Relaxed point defects in Ca4Al6O13 (I-43m)

Each is one defect in a periodic cell, named by the atoms that it adds and removes. Nearby atoms may have rearranged, and its site needn't be the most stable one. Unless it was free, the lattice is the bulk crystal's, which may come from another functional.

One O vacancy (Al24Ca16O51, charge +2), loosely relaxed in r2SCAN:
91
Lattice="-8.7948 -8.7948 0 -8.7948 0 -8.7948 0 -8.7948 -8.7948" pbc="T T T"
Ca -16.003 -15.992 -15.998
Ca -10.39 -10.393 -16
Ca -11.827 -14.555 -14.554
Ca -14.553 -11.833 -14.554
O -10.016 -10.019 -13.921
O -7.571 -7.578 -13.918
O -13.194 -13.198 -13.196
Al -8.776 -11.005 -13.174
Al -10.999 -8.774 -13.177
Al -6.59 -8.823 -13.172
Al -8.814 -6.592 -13.173
O -7.545 -10.053 -12.394
O -10.049 -7.542 -12.397
O -9.58 -11.984 -11.98
O -11.974 -9.577 -11.982
O -5.619 -8.016 -11.976
O -8.014 -5.615 -11.977
Ca -14.553 -14.554 -11.83
Ca -11.839 -11.833 -11.833
Al -8.774 -13.177 -11.002
Al -13.169 -8.777 -11.006
Al -4.421 -8.817 -11.003
Al -8.819 -4.419 -11.002
Ca -10.393 -15.999 -10.395
Ca -15.991 -10.391 -10.388
O -7.54 -12.396 -10.055
Ca -7.451 -10.139 -10.138
O -5.194 -10.052 -10.053
O -12.395 -7.546 -10.05
Ca -10.138 -7.453 -10.141
O -10.012 -13.923 -10.012
O -13.906 -10.032 -10.032
O -3.679 -7.569 -10.023
O -10.048 -5.199 -10.048
O -7.576 -3.672 -10.019
O -11.974 -11.985 -9.577
O -5.614 -5.613 -9.576
Al -10.998 -13.178 -8.771
Al -6.589 -13.171 -8.821
Al -13.169 -11.008 -8.777
Al -4.42 -11.003 -8.818
O -8.799 -8.798 -8.801
Al -13.175 -6.595 -8.819
Al -4.421 -6.59 -8.773
Al -11.004 -4.425 -8.817
Al -6.593 -4.418 -8.777
O -5.616 -11.975 -8.016
O -3.132 -5.668 -8.028
O -11.98 -5.621 -8.014
O -5.669 -3.128 -8.035
O -7.57 -13.912 -7.573
O -3.677 -10.021 -7.572
O -13.924 -7.581 -7.578
O -10.028 -3.681 -7.567
O -10.052 -12.395 -7.538
O -12.394 -10.053 -7.546
Ca -10.136 -10.138 -7.453
Ca -7.459 -7.457 -7.456
O -5.2 -7.544 -7.543
O -7.545 -5.199 -7.548
Al -8.815 -13.171 -6.59
Al -13.175 -8.822 -6.593
Al -4.42 -8.775 -6.59
Al -8.775 -4.422 -6.593
Ca -3.035 -5.758 -5.753
Ca -5.758 -3.046 -5.758
O -3.13 -8.031 -5.668
O -0.758 -5.67 -5.67
O -8.033 -3.134 -5.668
O -5.661 -0.772 -5.661
O -8.014 -11.976 -5.613
O -5.612 -9.579 -5.611
O -11.98 -8.016 -5.621
O -9.574 -5.619 -5.618
O -10.049 -10.049 -5.197
O -7.545 -7.549 -5.2
Al -8.819 -11.002 -4.418
Al -11.005 -8.817 -4.424
Al -6.592 -8.777 -4.419
Al -8.774 -6.593 -4.422
O -4.396 -4.398 -4.401
O -7.576 -10.018 -3.671
O -10.028 -7.567 -3.682
O -5.67 -8.036 -3.127
O -8.032 -5.672 -3.131
O -0.77 -3.132 -3.132
O -3.131 -0.763 -3.133
Ca -5.754 -5.758 -3.043
Ca -3.045 -3.04 -3.039
O -5.666 -5.666 -0.766
O -3.131 -3.135 -0.764

One Ca vacancy (Al24Ca15O52, charge -2), loosely relaxed in r2SCAN:
91
Lattice="-8.7948 -8.7948 0 -8.7948 0 -8.7948 0 -8.7948 -8.7948" pbc="T T T"
Ca -10.123 -10.12 -16.254
Ca -11.927 -14.624 -14.624
Ca -14.608 -11.917 -14.612
O -10.02 -10.024 -13.955
O -7.494 -7.498 -13.838
O -13.212 -13.219 -13.217
Al -8.788 -10.996 -13.191
Al -10.994 -8.791 -13.191
Al -6.579 -8.787 -13.203
Al -8.784 -6.583 -13.204
O -7.538 -10.052 -12.413
O -10.049 -7.542 -12.412
O -9.586 -11.963 -11.963
O -11.968 -9.591 -11.969
Ca -14.611 -14.618 -11.922
Ca -11.856 -11.861 -11.86
O -5.601 -8.051 -11.93
O -8.043 -5.606 -11.934
Al -8.788 -13.19 -10.995
Al -13.191 -8.792 -10.996
Al -4.364 -8.803 -10.977
Al -8.793 -4.368 -10.98
Ca -7.412 -10.161 -10.161
Ca -10.16 -7.411 -10.159
Ca -10.121 -16.251 -10.119
O -7.535 -12.413 -10.054
Ca -16.257 -10.127 -10.126
O -10.022 -13.952 -10.022
O -13.957 -10.025 -10.026
O -5.166 -10.02 -10.015
O -3.6 -7.563 -10.012
O -12.412 -7.548 -10.044
O -10.012 -5.166 -10.021
O -7.557 -3.603 -10.013
O -11.967 -11.967 -9.59
O -5.642 -5.646 -9.609
Al -10.995 -13.19 -8.789
Al -6.58 -13.206 -8.788
Al -13.192 -10.995 -8.792
Al -4.366 -10.982 -8.798
O -8.793 -8.792 -8.794
Al -13.197 -6.579 -8.783
Al -4.405 -6.595 -8.807
Al -10.97 -4.364 -8.802
Al -6.592 -4.409 -8.806
O -11.92 -5.603 -8.054
O -5.601 -11.938 -8.045
O -3.195 -5.612 -8.008
O -5.612 -3.197 -8.008
O -3.603 -10.017 -7.559
O -5.188 -7.571 -7.571
O -7.571 -5.194 -7.573
O -10.006 -3.599 -7.564
O -7.506 -13.844 -7.509
O -10.053 -12.41 -7.539
O -12.415 -10.045 -7.545
O -13.822 -7.473 -7.473
Ca -10.162 -10.157 -7.413
Ca -7.44 -7.444 -7.443
Al -8.786 -13.204 -6.584
Al -13.199 -8.782 -6.577
Al -4.404 -8.807 -6.595
Al -8.806 -4.409 -6.595
Ca -3.037 -5.748 -5.748
Ca -5.746 -3.039 -5.748
O -8.041 -11.936 -5.607
O -5.643 -9.607 -5.645
O -11.923 -8.054 -5.599
O -3.192 -8.009 -5.614
O -9.61 -5.649 -5.648
O -8.007 -3.2 -5.61
O -5.547 -0.832 -5.551
O -0.831 -5.549 -5.548
O -10.01 -10.019 -5.167
O -7.571 -7.572 -5.192
Al -8.792 -10.981 -4.37
Al -10.971 -8.804 -4.362
Al -6.592 -8.805 -4.407
Al -8.807 -6.596 -4.408
O -4.393 -4.394 -4.392
O -7.556 -10.014 -3.604
O -10.008 -7.565 -3.598
O -5.611 -8.006 -3.196
O -8.01 -5.614 -3.196
O -0.788 -3.143 -3.145
O -3.141 -0.801 -3.142
Ca -5.749 -5.746 -3.039
Ca -3.029 -3.039 -3.036
O -5.545 -5.552 -0.833
O -3.141 -3.144 -0.797
O -0.335 -0.335 -0.336

One Al vacancy (Al23Ca16O52, charge -3), loosely relaxed in r2SCAN:
91
Lattice="-8.7948 -8.7948 0 -8.7948 0 -8.7948 0 -8.7948 -8.7948" pbc="T T T"
Ca -16.054 -15.863 -16.498
Ca -10.076 -10.082 -16.183
Ca -14.727 -12.108 -14.934
Ca -11.926 -14.636 -14.56
O -7.653 -7.617 -14.044
O -10.058 -10.077 -13.925
Al -8.823 -6.575 -13.263
O -13.177 -13.245 -13.204
Al -10.998 -8.803 -13.19
Al -6.662 -8.791 -13.195
Al -8.811 -11.023 -13.116
O -10.067 -7.523 -12.454
O -7.645 -9.97 -12.344
O -5.584 -7.882 -12.115
O -9.692 -12.094 -12.032
O -8.085 -5.622 -11.962
Ca -14.608 -14.46 -11.886
Ca -11.912 -11.799 -11.903
O -11.936 -9.541 -11.917
Al -8.722 -13.262 -11.122
Al -4.376 -8.655 -11.107
Al -13.174 -8.725 -10.965
Al -8.846 -4.39 -10.962
O -7.227 -12.519 -10.746
Ca -10.051 -16.214 -10.225
O -5.1 -9.915 -10.209
Ca -10.07 -7.495 -10.196
Ca -16.186 -10.111 -10.069
O -3.568 -7.442 -10.118
O -9.85 -13.978 -9.952
O -13.921 -10.02 -10.009
O -10.065 -5.19 -9.98
O -7.559 -3.629 -10.033
Ca -7.26 -10.524 -9.899
O -12.286 -7.655 -9.883
O -11.933 -12.011 -9.594
O -5.625 -5.635 -9.574
Al -4.466 -10.853 -8.872
Al -10.888 -13.186 -8.787
Al -13.154 -11.03 -8.79
O -8.805 -8.796 -8.754
Al -4.342 -6.57 -8.81
Al -11.1 -4.39 -8.794
Al -6.598 -4.407 -8.796
Al -13.255 -6.733 -8.721
O -5.957 -11.245 -8.127
O -12.13 -5.561 -8.001
O -3.13 -5.584 -8
O -5.634 -3.173 -8.018
O -3.496 -9.953 -7.697
O -9.87 -12.384 -7.609
O -5.11 -7.571 -7.583
O -7.574 -5.182 -7.568
O -10.059 -3.594 -7.611
O -12.388 -10.152 -7.485
Ca -7.378 -7.492 -7.519
Ca -10.086 -10.141 -7.378
O -13.888 -7.642 -7.362
O -7.251 -13.863 -6.886
Al -4.378 -8.872 -6.624
Al -8.847 -4.407 -6.626
Al -8.732 -13.121 -6.457
Al -13.178 -8.932 -6.494
O -11.904 -8.084 -5.662
O -3.131 -8.065 -5.677
Ca -3.122 -5.806 -5.694
O -9.618 -5.707 -5.742
Ca -5.805 -3.122 -5.707
O -5.548 -9.645 -5.578
O -0.905 -5.501 -5.55
O -8.073 -3.189 -5.619
O -8.075 -11.811 -5.498
O -5.596 -0.904 -5.491
O -7.599 -7.7 -5.301
O -10.044 -10.047 -5.134
Al -8.815 -6.701 -4.531
Al -10.985 -8.808 -4.405
Al -6.528 -8.792 -4.397
O -4.388 -4.361 -4.391
Al -8.801 -10.894 -4.255
O -10.066 -7.557 -3.671
O -7.599 -9.877 -3.488
O -5.536 -7.94 -3.225
O -8.103 -5.824 -3.247
O -3.138 -0.739 -3.171
O -0.816 -3.076 -3.034
Ca -3.122 -2.979 -3.036
Ca -5.935 -5.506 -2.672
O -3.337 -3.224 -0.799
O -5.948 -6.353 -0.68
O -8.807 -8.791 -0.042

One Al vacancy (Al23Ca16O52, charge -2, atomic moments summing to 0.8 μB), relaxed in r2SCAN:
91
Lattice="-8.7948 -8.7948 0 -8.7948 0 -8.7948 0 -8.7948 -8.7948" pbc="T T T"
Ca -16.099 -15.928 -16.45
Ca -10.12 -10.084 -16.177
Ca -14.679 -12.054 -14.86
Ca -11.913 -14.627 -14.542
O -7.624 -7.617 -14.049
O -10.063 -10.091 -13.909
Al -8.802 -6.583 -13.266
O -13.181 -13.217 -13.207
Al -10.997 -8.801 -13.192
Al -6.631 -8.793 -13.194
Al -8.794 -11.014 -13.118
O -10.071 -7.507 -12.475
O -7.62 -9.972 -12.338
O -5.574 -7.881 -12.103
O -9.617 -12.058 -11.964
O -8.078 -5.628 -11.966
Ca -14.598 -14.453 -11.858
Ca -11.868 -11.789 -11.902
O -11.93 -9.521 -11.905
Al -8.69 -13.279 -11.085
Al -4.377 -8.658 -11.085
Al -13.192 -8.725 -10.974
Al -8.85 -4.407 -10.96
O -7.172 -12.538 -10.67
Ca -10.066 -16.236 -10.218
O -5.133 -9.899 -10.172
Ca -10.116 -7.495 -10.207
Ca -16.193 -10.137 -10.06
O -3.565 -7.454 -10.09
O -13.922 -10.018 -10.016
O -10.077 -5.2 -9.976
O -7.562 -3.64 -10.038
O -9.818 -13.998 -9.932
Ca -7.307 -10.458 -9.943
O -12.363 -7.58 -9.923
O -11.917 -12.016 -9.602
O -5.622 -5.639 -9.561
Al -4.503 -10.897 -8.885
Al -10.875 -13.188 -8.789
Al -13.145 -11.033 -8.805
O -8.806 -8.801 -8.783
Al -4.339 -6.566 -8.792
Al -11.113 -4.393 -8.794
Al -6.597 -4.404 -8.797
Al -13.291 -6.694 -8.707
O -6.021 -11.322 -8.144
O -3.117 -5.58 -7.99
O -12.164 -5.541 -7.983
O -5.629 -3.166 -8.032
O -3.575 -10.027 -7.66
O -9.831 -12.371 -7.636
O -5.116 -7.574 -7.576
O -7.575 -5.167 -7.563
O -10.073 -3.587 -7.615
O -12.375 -10.143 -7.508
Ca -7.391 -7.465 -7.529
Ca -10.087 -10.128 -7.378
O -13.922 -7.67 -7.403
O -7.183 -13.844 -6.941
Al -4.397 -8.872 -6.616
Al -8.851 -4.391 -6.631
Al -8.696 -13.105 -6.497
Al -13.174 -8.933 -6.513
O -11.911 -8.08 -5.666
O -3.126 -8.084 -5.693
Ca -3.075 -5.816 -5.694
O -9.623 -5.684 -5.736
Ca -5.796 -3.131 -5.734
O -5.573 -9.651 -5.577
O -0.827 -5.535 -5.623
O -8.069 -3.18 -5.619
O -8.05 -11.833 -5.491
O -5.579 -0.908 -5.496
O -7.613 -7.695 -5.305
O -10.049 -10.056 -5.129
Al -8.816 -6.682 -4.532
Al -10.988 -8.804 -4.402
Al -6.559 -8.793 -4.397
O -4.384 -4.383 -4.396
Al -8.806 -10.912 -4.257
O -10.065 -7.544 -3.671
O -7.612 -9.887 -3.486
O -8.067 -5.787 -3.273
O -5.567 -7.938 -3.221
O -3.138 -0.736 -3.154
Ca -3.115 -2.984 -3.053
O -0.823 -3.104 -3.048
Ca -5.885 -5.541 -2.737
O -3.372 -3.249 -0.815
O -6.011 -6.274 -0.658
O -8.806 -8.788 -0.018

One interstitial O atom (Al24Ca16O53, charge -2), loosely relaxed in r2SCAN:
93
Lattice="-8.7948 -8.7948 0 -8.7948 0 -8.7948 0 -8.7948 -8.7948" pbc="T T T"
Ca -16.426 -16.317 -16.069
Ca -10.069 -9.955 -16.066
O -9.365 -8.221 -14.666
Ca -11.845 -14.54 -14.512
Ca -14.55 -11.833 -14.485
O -10.361 -10.481 -13.805
O -7.11 -7.229 -13.805
Al -10.804 -8.767 -13.368
Al -8.831 -6.796 -13.372
O -13.193 -13.198 -13.207
Al -8.833 -11.044 -13.161
Al -6.548 -8.756 -13.161
O -7.675 -9.915 -12.466
O -10.042 -7.557 -12.32
Ca -14.728 -14.673 -12.02
Ca -11.716 -11.667 -12.023
O -11.897 -9.451 -12.005
O -8.15 -5.707 -11.996
O -9.458 -11.986 -11.822
O -5.606 -8.132 -11.822
Al -13.149 -8.746 -11.055
Al -8.844 -4.443 -11.055
Al -8.735 -13.241 -10.885
Al -4.351 -8.856 -10.886
Ca -10.091 -16.291 -10.165
Ca -16.19 -10.196 -10.153
Ca -7.453 -10.138 -10.211
Ca -10.159 -7.422 -10.177
O -13.929 -10.01 -10.105
O -7.577 -3.662 -10.111
O -7.501 -12.41 -9.96
O -5.182 -10.089 -9.959
O -12.424 -7.533 -10.012
O -10.056 -5.161 -10.007
O -9.957 -14.045 -9.924
O -3.543 -7.636 -9.925
O -11.899 -11.939 -9.655
O -5.653 -5.694 -9.654
Al -13.162 -10.995 -8.887
Al -6.597 -4.431 -8.889
Al -10.996 -13.183 -8.806
O -8.781 -8.807 -8.785
Al -13.208 -6.6 -8.763
Al -4.407 -6.596 -8.808
Al -10.991 -4.379 -8.76
Al -6.564 -13.215 -8.72
Al -4.378 -11.027 -8.72
O -5.632 -3.167 -8.134
O -11.964 -5.626 -7.97
O -3.247 -5.55 -8.002
O -5.574 -12.019 -7.913
O -10.021 -12.381 -7.585
O -12.444 -10.047 -7.582
O -14.037 -7.594 -7.584
O -5.209 -7.572 -7.586
O -7.551 -5.148 -7.587
O -9.999 -3.548 -7.582
O -7.578 -13.991 -7.529
Ca -10.166 -10.146 -7.458
O -3.6 -10.014 -7.53
Ca -7.444 -7.424 -7.458
Al -8.799 -13.159 -6.582
Al -13.243 -8.807 -6.617
Al -4.433 -8.795 -6.584
Al -8.786 -4.347 -6.617
Ca -5.722 -3.073 -5.858
O -8.018 -11.885 -5.657
O -5.707 -9.572 -5.656
Ca -2.999 -5.799 -5.736
O -12.023 -8.022 -5.623
O -3.294 -8 -5.56
O -9.569 -5.567 -5.622
O -0.799 -5.501 -5.555
O -7.973 -3.163 -5.603
O -5.633 -0.822 -5.601
O -10.052 -9.993 -5.196
O -7.598 -7.538 -5.196
Al -8.823 -10.966 -4.404
Al -11.032 -8.784 -4.396
Al -6.624 -8.767 -4.403
Al -8.808 -6.56 -4.394
O -4.412 -4.381 -4.415
O -10.079 -7.514 -3.655
O -7.615 -9.976 -3.609
O -5.644 -7.981 -3.187
O -0.812 -3.152 -3.188
O -7.999 -5.667 -3.118
O -3.135 -0.8 -3.123
Ca -5.724 -5.742 -3.019
Ca -3.05 -3.073 -3.017
O -5.596 -5.597 -0.775
O -3.2 -3.199 -0.774
O -8.743 -8.849 -0.127

One interstitial O atom (Al24Ca16O53, charge -1, atomic moments summing to 0.8 μB), loosely relaxed in r2SCAN:
93
Lattice="-8.7948 -8.7948 0 -8.7948 0 -8.7948 0 -8.7948 -8.7948" pbc="T T T"
Ca -16.335 -16.267 -16.156
Ca -10.118 -10.049 -16.154
O -9.504 -8.082 -14.782
Ca -11.84 -14.546 -14.522
Ca -14.562 -11.821 -14.488
O -10.206 -10.335 -13.858
O -7.256 -7.385 -13.859
Al -10.881 -8.776 -13.302
Al -8.818 -6.712 -13.304
O -13.196 -13.193 -13.201
Al -8.793 -11.073 -13.145
Al -6.519 -8.797 -13.145
O -7.611 -9.98 -12.44
O -9.964 -7.63 -12.321
Ca -14.663 -14.62 -11.957
Ca -11.767 -11.726 -11.96
O -11.944 -9.499 -12.024
O -8.096 -5.654 -12.02
O -9.509 -12.009 -11.856
O -5.584 -8.081 -11.855
Al -13.172 -8.763 -11.048
Al -8.828 -4.421 -11.049
Al -8.757 -13.244 -10.898
Al -4.349 -8.834 -10.899
Ca -10.096 -16.288 -10.181
Ca -16.199 -10.188 -10.155
Ca -7.445 -10.148 -10.17
O -13.938 -10.029 -10.101
Ca -10.16 -7.428 -10.144
O -7.56 -3.654 -10.105
O -7.525 -12.414 -9.969
O -5.179 -10.065 -9.968
O -12.42 -7.55 -10.026
O -10.04 -5.169 -10.023
O -9.969 -14.046 -9.925
O -3.545 -7.622 -9.927
O -11.915 -11.953 -9.647
O -5.64 -5.678 -9.646
Al -13.168 -11 -8.871
O -17.547 -8.839 -8.874
Al -6.594 -4.424 -8.872
Al -11 -13.186 -8.799
O -8.789 -8.801 -8.79
Al -13.199 -6.606 -8.776
Al -4.404 -6.592 -8.8
Al -10.985 -4.391 -8.774
Al -6.575 -13.206 -8.73
Al -4.386 -11.017 -8.73
O -5.632 -3.167 -8.11
O -11.946 -5.644 -7.988
O -3.246 -5.55 -7.995
O -5.596 -11.996 -7.928
O -10.032 -12.386 -7.573
O -12.429 -10.042 -7.593
O -14.019 -7.594 -7.581
O -5.202 -7.56 -7.573
O -7.555 -5.164 -7.597
O -9.999 -3.57 -7.58
O -7.582 -13.984 -7.526
O -3.607 -10.011 -7.525
Ca -10.159 -10.142 -7.448
Ca -7.448 -7.431 -7.448
Al -8.81 -13.162 -6.581
Al -13.22 -8.813 -6.616
Al -4.427 -8.782 -6.581
Al -8.78 -4.37 -6.617
Ca -5.719 -3.076 -5.836
Ca -3.061 -5.736 -5.747
O -8.026 -11.908 -5.643
O -5.68 -9.563 -5.64
O -12.006 -8.017 -5.631
O -3.262 -7.97 -5.57
O -9.573 -5.584 -5.629
O -0.827 -5.53 -5.567
O -7.965 -3.193 -5.599
O -5.602 -0.831 -5.597
O -10.047 -9.997 -5.193
O -7.595 -7.545 -5.194
Al -8.822 -10.967 -4.399
Al -11.025 -8.784 -4.399
Al -6.624 -8.768 -4.398
Al -8.808 -6.567 -4.398
O -4.416 -4.38 -4.392
O -10.076 -7.517 -3.652
O -7.602 -9.989 -3.61
O -5.649 -7.981 -3.178
O -0.814 -3.149 -3.181
O -8.01 -5.668 -3.12
O -3.134 -0.788 -3.124
Ca -5.746 -5.74 -3.011
Ca -3.055 -3.05 -3.011
O -5.604 -5.603 -0.763
O -3.193 -3.192 -0.763

One interstitial Ca atom (Al24Ca17O52, charge +2), loosely relaxed in r2SCAN:
93
Lattice="-8.7948 -8.7948 0 -8.7948 0 -8.7948 0 -8.7948 -8.7948" pbc="T T T"
Ca -9.888 -10.075 -16.491
Ca -16.2 -16.155 -16.227
Ca -11.787 -14.66 -14.598
Ca -11.818 -11.401 -14.57
Ca -14.834 -11.884 -14.522
O -10.058 -9.995 -14.101
O -7.52 -7.49 -13.951
O -12.996 -12.955 -13.387
Al -8.815 -10.95 -13.222
Al -6.616 -8.774 -13.182
Al -10.957 -8.712 -13.214
Al -8.772 -6.557 -13.157
O -7.626 -9.983 -12.417
O -9.965 -7.574 -12.36
O -11.95 -9.659 -12.109
O -9.635 -11.951 -12.04
O -7.998 -5.533 -11.95
O -5.685 -8.014 -11.909
Ca -14.568 -14.586 -11.814
Ca -11.861 -11.884 -11.552
Al -13.135 -8.858 -11.055
Al -8.789 -13.148 -11.028
Al -4.411 -8.773 -10.977
Al -8.795 -4.306 -10.962
Ca -16.101 -10.013 -10.285
Ca -10.16 -16.157 -10.183
Ca -7.44 -10.085 -10.152
O -10.062 -13.904 -10.079
O -13.857 -10.123 -10.089
O -12.4 -7.59 -10.098
O -3.643 -7.486 -10.078
Ca -10.134 -7.376 -10.085
O -7.571 -12.365 -10.019
O -5.175 -9.98 -9.965
O -7.6 -3.46 -9.992
O -9.959 -5.114 -9.932
O -5.643 -5.532 -9.592
O -11.965 -11.974 -9.422
Al -10.994 -13.238 -8.755
Al -6.56 -13.145 -8.8
Al -4.369 -10.949 -8.778
O -8.808 -8.781 -8.78
Al -13.193 -6.637 -8.845
Al -4.436 -6.558 -8.821
Al -11.021 -4.401 -8.754
Al -6.632 -4.305 -8.796
Al -13.199 -10.982 -8.712
O -5.551 -11.947 -7.954
O -11.937 -5.704 -8.049
O -3.162 -5.689 -8.008
O -5.66 -3.128 -7.947
O -13.973 -7.582 -7.594
O -5.231 -7.576 -7.628
O -7.664 -5.114 -7.634
O -7.509 -13.901 -7.527
O -10.066 -12.456 -7.529
O -12.405 -9.994 -7.521
O -3.487 -9.993 -7.536
Ca -7.506 -7.374 -7.454
Ca -10.152 -10.195 -7.436
O -10.275 -3.602 -7.318
Al -8.837 -13.235 -6.599
Al -13.226 -8.793 -6.568
Al -4.375 -8.712 -6.635
Al -8.84 -4.4 -6.57
Ca -3.041 -5.666 -5.755
O -8.066 -3.115 -5.68
Ca -5.779 -3.032 -5.696
O -8.172 -11.966 -5.634
O -5.479 -9.66 -5.64
O -3.177 -7.938 -5.618
O -9.542 -5.701 -5.649
O -0.788 -5.685 -5.635
O -5.669 -0.778 -5.612
O -12.055 -8.006 -5.536
O -10.067 -9.988 -5.186
O -7.499 -7.596 -5.19
Al -6.535 -8.86 -4.456
Al -8.879 -10.98 -4.394
Al -11.024 -8.791 -4.364
Al -8.747 -6.639 -4.396
O -4.427 -4.404 -4.366
O -7.498 -10.128 -3.735
O -9.998 -7.583 -3.614
O -8.004 -5.602 -3.188
O -5.652 -8.11 -3.145
O -0.847 -3.127 -3.139
O -3.186 -0.779 -3.128
Ca -5.746 -5.821 -3.047
Ca -3.098 -3.032 -3.016
O -5.603 -5.596 -0.79
O -3.121 -3.12 -0.732
O -8.689 -8.691 -0.104

One interstitial Ca atom (Al24Ca17O52, charge +1, atomic moments summing to 0.2 μB), relaxed in r2SCAN:
93
Lattice="-8.7948 -8.7948 0 -8.7948 0 -8.7948 0 -8.7948 -8.7948" pbc="T T T"
Ca -9.879 -10.022 -16.499
Ca -16.199 -16.158 -16.231
Ca -11.796 -14.663 -14.588
Ca -11.793 -11.421 -14.601
Ca -14.828 -11.889 -14.523
O -10.064 -10.008 -14.088
O -7.518 -7.489 -13.954
O -12.982 -12.945 -13.398
Al -8.81 -10.953 -13.217
Al -6.616 -8.771 -13.182
Al -10.962 -8.721 -13.212
Al -8.774 -6.562 -13.16
O -7.625 -9.978 -12.411
O -9.969 -7.577 -12.364
O -11.949 -9.653 -12.09
O -9.625 -11.946 -12.024
O -5.68 -8.01 -11.913
O -8.001 -5.545 -11.948
Ca -14.563 -14.576 -11.821
Ca -11.855 -11.883 -11.56
Al -8.789 -13.152 -11.024
Al -13.139 -8.85 -11.048
Al -4.411 -8.771 -10.978
Al -8.791 -4.314 -10.964
Ca -16.113 -10.022 -10.273
Ca -10.157 -16.16 -10.183
O -10.064 -13.904 -10.075
O -13.865 -10.11 -10.077
Ca -7.449 -10.085 -10.143
O -12.4 -7.582 -10.093
O -3.641 -7.486 -10.077
Ca -10.132 -7.38 -10.089
O -7.568 -12.369 -10.021
O -5.181 -9.976 -9.966
O -7.581 -3.475 -10.011
O -9.956 -5.119 -9.933
O -5.643 -5.544 -9.589
O -11.962 -11.967 -9.424
Al -10.997 -13.235 -8.753
Al -6.565 -13.148 -8.798
Al -4.374 -10.952 -8.782
O -8.813 -8.777 -8.777
Al -13.188 -6.631 -8.838
Al -4.433 -6.562 -8.818
Al -11.016 -4.394 -8.759
Al -6.628 -4.313 -8.799
Al -13.201 -10.981 -8.713
O -5.565 -11.942 -7.96
O -11.928 -5.7 -8.046
O -3.17 -5.679 -8.002
O -5.652 -3.139 -7.949
O -13.966 -7.581 -7.59
O -5.228 -7.579 -7.623
O -7.661 -5.118 -7.635
O -7.514 -13.901 -7.525
O -10.068 -12.452 -7.527
O -12.405 -10 -7.517
O -3.498 -10.002 -7.535
Ca -7.503 -7.379 -7.459
Ca -10.15 -10.191 -7.438
O -10.259 -3.591 -7.334
Al -8.839 -13.231 -6.596
Al -13.225 -8.796 -6.567
Al -4.378 -8.722 -6.63
Al -8.834 -4.394 -6.576
O -9.543 -5.698 -5.659
Ca -3.048 -5.672 -5.746
O -8.054 -3.133 -5.657
Ca -5.775 -3.034 -5.699
O -8.171 -11.954 -5.64
O -5.498 -9.656 -5.642
O -3.187 -7.943 -5.609
O -0.793 -5.674 -5.627
O -5.663 -0.781 -5.605
O -12.046 -8.014 -5.544
O -10.071 -9.993 -5.185
O -7.504 -7.591 -5.192
Al -6.542 -8.854 -4.453
Al -8.878 -10.979 -4.391
Al -11.024 -8.795 -4.363
Al -8.753 -6.633 -4.4
O -4.432 -4.404 -4.368
O -7.511 -10.114 -3.726
O -10.001 -7.58 -3.62
O -8.009 -5.608 -3.183
O -5.651 -8.104 -3.147
O -0.845 -3.138 -3.146
O -3.191 -0.783 -3.132
Ca -5.745 -5.816 -3.045
Ca -3.096 -3.037 -3.022
O -5.609 -5.603 -0.784
O -3.144 -3.138 -0.744
O -8.67 -8.664 -0.128

One interstitial Al atom (Al25Ca16O52, charge +3), loosely relaxed in r2SCAN:
93
Lattice="-8.7948 -8.7948 0 -8.7948 0 -8.7948 0 -8.7948 -8.7948" pbc="T T T"
Ca -16.083 -16.181 -16.185
Ca -10.203 -10.298 -16.181
Ca -11.843 -14.546 -14.543
Ca -14.578 -11.808 -14.488
O -9.999 -10.019 -13.991
O -7.583 -7.592 -13.994
O -13.224 -13.168 -13.166
Al -8.801 -11.014 -13.181
Al -10.947 -8.79 -13.243
Al -6.583 -8.786 -13.18
Al -8.811 -6.641 -13.245
O -10.119 -7.477 -12.469
O -7.547 -10.044 -12.434
O -12.031 -9.524 -12.128
O -8.075 -5.562 -12.127
O -9.615 -11.933 -11.932
O -5.66 -7.972 -11.934
Ca -14.583 -14.483 -11.804
Ca -11.901 -11.81 -11.811
Al -8.804 -13.184 -11.012
Al -13.171 -8.77 -11.037
Al -4.413 -8.787 -11.011
Al -8.816 -4.419 -11.032
Ca -15.992 -10.401 -10.395
Ca -10.202 -16.179 -10.304
Ca -7.423 -10.176 -10.168
O -7.54 -12.444 -10.052
O -13.852 -10.107 -10.116
O -12.375 -7.574 -10.062
Ca -10.131 -7.454 -10.145
O -10.016 -5.212 -10.061
O -7.471 -3.747 -10.119
O -10.004 -13.99 -10.017
O -5.158 -10.043 -10.045
O -3.598 -7.593 -10.012
O -12.039 -12.128 -9.526
O -5.464 -5.563 -9.519
Al -10.951 -13.237 -8.788
Al -6.582 -13.183 -8.786
Al -13.176 -11.03 -8.778
Al -4.413 -11.014 -8.792
O -8.775 -8.816 -8.819
Al -13.143 -6.616 -8.813
Al -4.345 -6.641 -8.784
Al -10.979 -4.445 -8.815
Al -6.558 -4.421 -8.775
O -0.695 -8.099 -8.104
O -5.662 -11.932 -7.977
O -11.927 -5.663 -8.01
O -5.695 -3.104 -8.004
O -2.852 -5.938 -7.913
O -7.579 -13.99 -7.587
O -12.38 -10.066 -7.572
O -3.599 -10.02 -7.595
O -13.923 -7.628 -7.626
O -7.532 -5.214 -7.577
O -9.964 -3.662 -7.631
O -10.103 -12.455 -7.492
Ca -10.134 -10.136 -7.453
Ca -7.445 -7.458 -7.462
O -5.116 -7.468 -7.466
Al -1.687 -7.102 -7.109
Al -8.809 -13.237 -6.642
Al -13.147 -8.817 -6.613
Al -4.346 -8.791 -6.646
Al -8.779 -4.445 -6.617
O -2.847 -7.924 -5.948
O -0.888 -5.937 -5.943
O -11.927 -8.014 -5.667
O -9.581 -5.663 -5.666
Ca -5.851 -2.94 -5.715
O -8.071 -12.125 -5.557
O -5.464 -9.523 -5.564
O -8.059 -3.183 -5.639
O -5.616 -0.734 -5.635
Ca -3.329 -5.534 -5.494
O -10.017 -10.063 -5.21
O -7.534 -7.579 -5.22
Al -8.813 -11.028 -4.415
Al -10.98 -8.816 -4.446
Al -6.555 -8.771 -4.423
Al -8.78 -6.618 -4.45
O -4.523 -4.281 -4.28
O -7.473 -10.108 -3.739
O -9.969 -7.627 -3.669
O -8.067 -5.647 -3.181
O -3.164 -0.738 -3.184
O -5.676 -7.987 -3.122
O -0.788 -3.096 -3.096
Ca -3.08 -2.947 -2.951
Ca -5.859 -5.701 -2.935
O -5.616 -5.643 -0.729
O -3.166 -3.188 -0.743
